Relaxed point defects in CdZn4S5 (I-4)

Each is one defect in a periodic cell, named by the atoms that it adds and removes. Nearby atoms may have rearranged, and its site needn't be the most stable one. Unless it was free, the lattice is the bulk crystal's, which may come from another functional.

Zn in place of one S atom (Cd5S24Zn21, charge -1, atomic moments summing to 0.6 μB), relaxed in r2SCAN:
50
Lattice="0 8.6606 -5.4922 8.6606 0 -5.4922 -4.3303 -4.3303 -8.2382" pbc="T T T"
Zn 1.786 3.478 -16.547
S 4.256 0.099 -15.285
S 0.959 1.844 -15.055
S 2.416 5.233 -15.135
Zn 2.638 0.846 -13.771
Cd 4.333 4.331 -13.765
Zn -0.812 2.644 -13.733
S 1.82 -0.914 -12.472
S -1.832 0.946 -12.482
S 3.409 2.478 -12.281
S 0.039 4.273 -12.275
S 5.236 6.155 -12.269
Zn 5.38 -2.38 -11.888
Zn -3.517 1.819 -11.102
Cd 0.006 0.041 -11.016
Zn 5.185 1.635 -11.035
Zn 7.018 5.326 -10.988
Zn 3.458 6.949 -10.99
Zn 1.745 3.42 -10.948
Zn 3.374 -1.68 -10.845
Zn -1.595 5.127 -10.769
S 6.148 3.44 -9.846
S 2.527 5.232 -9.698
S 7.851 7.115 -9.7
S -0.86 -1.846 -9.611
S -2.472 3.299 -9.616
S 4.279 0.063 -9.533
S 0.914 1.809 -9.453
S -0.831 6.823 -9.335
Zn -2.889 -1.247 -8.59
Cd -4.091 -3.688 -8.48
Zn 7.734 2.67 -8.339
Cd 4.385 4.299 -8.254
Zn 0.787 -2.672 -8.173
Zn 6.005 -0.867 -8.243
Zn 2.612 0.889 -8.15
Zn -0.924 2.432 -8.134
Zn 0.935 5.97 -8.133
S 6.75 0.986 -7.062
S -1.963 0.623 -7.006
S 1.896 7.719 -6.964
S 1.797 -0.941 -6.94
S -0.031 4.247 -6.843
S 3.388 2.552 -6.723
Cd -0.078 -0.074 -5.473
Zn 5.193 1.712 -5.5
Zn 1.665 3.459 -5.448
S 4.366 -0.016 -4.161
S 0.902 1.781 -4.025
Zn 2.673 0.812 -2.795

Zn in place of one S atom (Cd5S24Zn21, charge -3, atomic moments summing to 0.5 μB), loosely relaxed in r2SCAN:
50
Lattice="0 8.6606 -5.4922 8.6606 0 -5.4922 -4.3303 -4.3303 -8.2382" pbc="T T T"
Zn 1.712 3.437 -16.534
S 4.266 0.1 -15.298
S 2.35 5.171 -15.126
S 0.92 1.81 -15.032
Zn 2.658 0.832 -13.783
Cd 4.333 4.321 -13.845
Zn -0.82 2.678 -13.708
Cd 4.35 -3.572 -13.545
S 1.718 -0.886 -12.542
S -1.851 0.964 -12.474
S 3.463 2.463 -12.298
S 0.117 4.247 -12.262
S 5.227 6.12 -12.295
Zn 5.589 -2.138 -11.903
Zn 3.381 -2.058 -11.219
Zn -3.537 1.836 -11.1
Cd 0.012 0.094 -11.019
Zn 5.214 1.556 -11.024
Zn 1.817 3.418 -10.96
Zn 6.982 5.262 -10.974
Zn 3.468 6.931 -11.006
Zn -1.591 5.171 -10.864
S 6.127 3.392 -9.82
S -0.818 -1.803 -9.653
S -2.434 3.325 -9.654
S 2.539 5.248 -9.676
S 7.746 7.003 -9.66
S 4.243 -0.046 -9.626
S 0.959 1.839 -9.469
S -0.779 6.804 -9.27
Zn -2.84 -1.205 -8.53
Zn 5.982 -0.887 -8.311
Zn 7.732 2.639 -8.298
Zn 0.758 -2.671 -8.174
Zn 2.651 0.819 -8.221
Cd 4.374 4.268 -8.237
Zn -0.84 2.576 -8.132
Zn 1.006 6.085 -8.048
S 6.72 0.945 -7.078
S -1.837 0.83 -7.026
S 1.789 -0.954 -6.933
S 0.024 4.33 -6.811
S 1.856 7.82 -6.832
S 3.33 2.512 -6.748
Zn 5.162 1.706 -5.55
Cd -0.13 -0.122 -5.469
Zn 1.667 3.457 -5.417
S 4.319 -0.012 -4.17
S 0.896 1.769 -4.016
Zn 2.654 0.822 -2.73
